Relaxed crystal structures

LuNi4Sn2 (I4/mcm), relaxed in r2SCAN:
{"group": "I4/mcm", "cell": {"a": 7.415, "c": 8.008}, "sites": [["Lu", "4a", 0, 0, 0.25], ["Ni", "16l", 0.1408, 0.6408, 0.1684], ["Sn", "8h", 0.3413, 0.8413, 0]]}

LuFe4P2 (P42/mnm), relaxed in r2SCAN:
{"group": "P4_2/mnm", "cell": {"a": 7.27, "c": 3.569}, "sites": [["Lu", "2b", 0, 0, 0.5], ["Fe", "8i", 0.0847, 0.3399, 0], ["P", "4g", 0.2124, 0.7876, 0]]}

LuFe4P2 (P42/mnm), no spin, relaxed in r2SCAN:
{"group": "P4_2/mnm", "cell": {"a": 6.921, "c": 3.512}, "sites": [["Lu", "2b", 0, 0, 0.5], ["Fe", "8i", 0.0774, 0.3437, 0], ["P", "4g", 0.222, 0.778, 0]]}

LuFe4As2 (P42/mnm), relaxed in r2SCAN:
{"group": "P4_2/mnm", "cell": {"a": 7.496, "c": 3.699}, "sites": [["Lu", "2b", 0, 0, 0.5], ["Fe", "8i", 0.0843, 0.3485, 0], ["As", "4g", 0.211, 0.789, 0]]}

LuFe4Si2 (Cmmm), relaxed in r2SCAN:
{"group": "Cmmm", "cell": {"a": 12.373, "b": 4.024, "c": 4.003}, "sites": [["Lu", "2a", 0, 0, 0], ["Fe", "4g", 0.3041, 0, 0], ["Fe", "4h", 0.1953, 0, 0.5], ["Si", "4h", 0.4036, 0, 0.5]]}

LuCo4Ge2 (P42/mnm), relaxed in r2SCAN:
{"group": "P4_2/mnm", "cell": {"a": 7.038, "c": 3.887}, "sites": [["Lu", "2b", 0, 0, 0.5], ["Co", "8i", 0.0936, 0.3562, 0], ["Ge", "4g", 0.2139, 0.7861, 0]]}

LuCr2Ga4 (I4/mmm), relaxed in r2SCAN:
{"group": "I4/mmm", "cell": {"a": 6.652, "c": 5.167}, "sites": [["Lu", "2a", 0, 0, 0], ["Cr", "4d", 0, 0.5, 0.25], ["Ga", "8h", 0.3041, 0.3041, 0]]}

LuMn2Al4 (I4/mmm), relaxed in r2SCAN:
{"group": "I4/mmm", "cell": {"a": 6.627, "c": 5.162}, "sites": [["Lu", "2a", 0, 0, 0], ["Mn", "4d", 0, 0.5, 0.25], ["Al", "8h", 0.3037, 0.3037, 0]]}

LuCr2Ga4 (I4/mmm), relaxed in PBEsol:
{"group": "I4/mmm", "cell": {"a": 6.403, "c": 5.021}, "sites": [["Lu", "2a", 0, 0, 0], ["Cr", "4d", 0, 0.5, 0.25], ["Ga", "8h", 0.3035, 0.3035, 0]]}

LuCr4Si2 (Pnnm), relaxed in r2SCAN:
{"group": "Pnnm", "cell": {"a": 6.654, "b": 7.676, "c": 4.109}, "sites": [["Lu", "2a", 0, 0, 0], ["Cr", "4g", 0.1413, 0.3808, 0], ["Cr", "4g", 0.4319, 0.1473, 0], ["Si", "4g", 0.2558, 0.6856, 0]]}

LuCo2Zn4 (I4/mmm), relaxed in r2SCAN:
{"group": "I4/mmm", "cell": {"a": 6.412, "c": 4.857}, "sites": [["Lu", "2a", 0, 0, 0], ["Co", "4d", 0, 0.5, 0.25], ["Zn", "8h", 0.3063, 0.3063, 0]]}

LuFe2Zn4 (I4/mmm), relaxed in r2SCAN:
{"group": "I4/mmm", "cell": {"a": 6.487, "c": 4.921}, "sites": [["Lu", "2a", 0, 0, 0], ["Fe", "4d", 0, 0.5, 0.25], ["Zn", "8h", 0.3051, 0.3051, 0]]}

LuV2Zn4 (I4/mmm), relaxed in r2SCAN:
{"group": "I4/mmm", "cell": {"a": 6.746, "c": 4.764}, "sites": [["Lu", "2a", 0, 0, 0], ["V", "4d", 0, 0.5, 0.25], ["Zn", "8h", 0.3056, 0.3056, 0]]}

LuCr2Zn4 (I4/mmm), relaxed in r2SCAN:
{"group": "I4/mmm", "cell": {"a": 6.617, "c": 5.055}, "sites": [["Lu", "2a", 0, 0, 0], ["Cr", "4d", 0, 0.5, 0.25], ["Zn", "8h", 0.3075, 0.3075, 0]]}
